Relaxed surfaces of LiSc3O4 (I4/mmm)

Miller indices refer to the conventional cell with roughly a = 4.3 Å, c = 8.8 Å. A slab's termination, or an adsorbate's site, needn't be the most stable one. Unless it was free, the lattice is the bulk crystal's, which may come from another functional.

A (001) slab (3 Li, 12 O and 9 Sc atoms), relaxed in r2SCAN with the first 8 atoms held:
24
Lattice="4.3548 0 0 0 4.3548 0 0 0 25.8506" pbc="T T F"
Sc 0 0 11.815
O 2.177 0 11.815
O 0 2.177 11.815
Li 2.177 2.177 11.815
O 0 0 14.036
Sc 2.177 0 13.997
Sc 0 2.177 13.997
O 2.177 2.177 13.959
Sc 2.177 2.177 7.433
Li 0 0 7.474
O 2.177 0 7.478
O 0 2.177 7.478
O 0 0 9.608
Sc 2.177 0 9.627
Sc 0 2.177 9.627
O 2.177 2.177 9.579
Li 0 0 16.171
O 2.177 0 16.171
O 0 2.177 16.171
Sc 2.177 2.177 16.199
O 0 0 18.316
Sc 2.177 0 18.282
Sc 0 2.177 18.282
O 2.177 2.177 18.436

A (105) slab (14 Li, 56 O and 42 Sc atoms), relaxed in r2SCAN:
112
Lattice="4.3548 0 0 0 23.4587 0 0 0 26.2437" pbc="T T F"
Li 0 23.131 7.566
O 2.177 23.199 7.614
O 0 4.744 7.86
O 2.177 16.439 7.863
Sc 0 16.454 7.947
Sc 2.177 4.76 7.963
Sc 0 9.556 8.175
Sc 2.177 21.332 8.227
O 2.177 9.532 8.359
O 0 21.36 8.37
O 2.177 2.863 8.699
Sc 2.177 14.526 8.739
O 0 14.562 8.704
Sc 0 2.859 8.792
O 0 7.731 9.188
Li 2.177 7.798 9.174
O 2.177 19.451 9.193
Li 0 19.552 9.156
O 0 0.774 9.387
Sc 2.177 0.808 9.358
Sc 0 12.553 9.449
O 2.177 12.556 9.516
Sc 2.177 17.452 9.746
Sc 0 5.74 9.771
O 2.177 5.715 9.808
O 0 17.424 9.789
O 0 10.483 10.247
Sc 2.177 10.545 10.18
O 2.177 22.203 10.242
Sc 0 22.265 10.326
Li 2.177 3.609 10.746
O 0 3.673 10.686
Li 0 15.334 10.727
O 2.177 15.376 10.661
Sc 0 8.519 11.121
O 2.177 8.513 11.084
O 0 20.221 11.095
Sc 2.177 20.225 11.159
Sc 0 1.6 11.499
O 2.177 1.599 11.483
O 0 13.322 11.524
Sc 2.177 13.336 11.542
O 0 6.488 11.918
Sc 2.177 6.472 11.899
Sc 0 18.195 11.878
O 2.177 18.202 11.888
O 2.177 11.328 12.307
Li 0 11.352 12.286
O 0 23.047 12.336
Li 2.177 23.105 12.334
O 0 16.153 12.646
O 2.177 4.432 12.658
Sc 0 4.457 12.716
Sc 2.177 16.19 12.7
O 0 9.314 13.116
Sc 2.177 9.322 13.111
Sc 0 21.03 13.132
O 2.177 21.039 13.128
Sc 2.177 2.437 13.527
Sc 0 14.163 13.544
O 0 2.461 13.585
O 2.177 14.2 13.598
Li 0 7.248 13.909
O 2.177 7.305 13.908
O 0 19.025 13.937
Li 2.177 19 13.958
Sc 0 0.422 14.345
O 2.177 0.405 14.326
O 0 12.151 14.356
Sc 2.177 12.158 14.366
Sc 2.177 5.293 14.744
Sc 0 17.016 14.702
O 2.177 17.03 14.72
O 0 5.295 14.76
Sc 0 10.127 15.084
O 2.177 10.131 15.148
Sc 2.177 21.833 15.123
O 0 21.84 15.16
Li 0 3.285 15.497
Li 2.177 15.018 15.517
O 2.177 3.221 15.558
O 0 14.977 15.582
Sc 2.177 8.087 15.917
O 0 8.149 16.002
O 2.177 19.87 15.997
Sc 0 19.807 16.064
O 0 1.179 16.435
Sc 2.177 1.154 16.472
Sc 0 12.9 16.498
O 2.177 12.928 16.455
O 0 17.796 16.728
Sc 2.177 17.8 16.794
Sc 0 6.086 16.886
O 2.177 6.12 16.857
Li 2.177 10.8 17.088
O 0 10.901 17.05
Li 0 22.555 17.07
O 2.177 22.622 17.056
O 0 4.031 17.545
Sc 2.177 4.035 17.451
Sc 0 15.827 17.505
O 2.177 15.791 17.54
O 2.177 8.992 17.874
O 0 20.82 17.885
Sc 0 9.02 18.017
Sc 2.177 20.797 18.069
Sc 0 2.134 18.28
Sc 2.177 13.898 18.297
O 2.177 2.15 18.384
O 0 13.914 18.38
O 0 7.153 18.63
Li 2.177 7.221 18.678

A (101) slab (3 Li, 12 O and 9 Sc atoms), relaxed in r2SCAN with the first 8 atoms held:
24
Lattice="4.3548 0 0 -2.1774 4.8777 0 0 0 25.6335" pbc="T T F"
O 0 2.934 11.347
Li 2.177 2.934 11.347
Sc 2.177 0.009 12.321
O 2.177 4.852 12.304
Sc 0 1.962 13.295
O 2.177 1.962 13.295
O 0 3.949 14.287
Sc 2.177 3.915 14.269
O 2.177 0.147 7.607
Li 0 0.236 7.591
Sc 2.177 1.921 8.49
O 0 1.967 8.458
Sc 0 3.911 9.296
O 2.177 3.914 9.343
Sc 0 0.979 10.398
O 2.177 1.009 10.375
O 0 1 15.209
Li 2.177 1.028 15.24
O 2.177 2.935 16.201
Sc 0 3.02 16.3
O 2.177 0.162 17.06
Sc 0 0.091 17.174
O 0 1.884 18.134
Sc 2.177 1.987 18.146
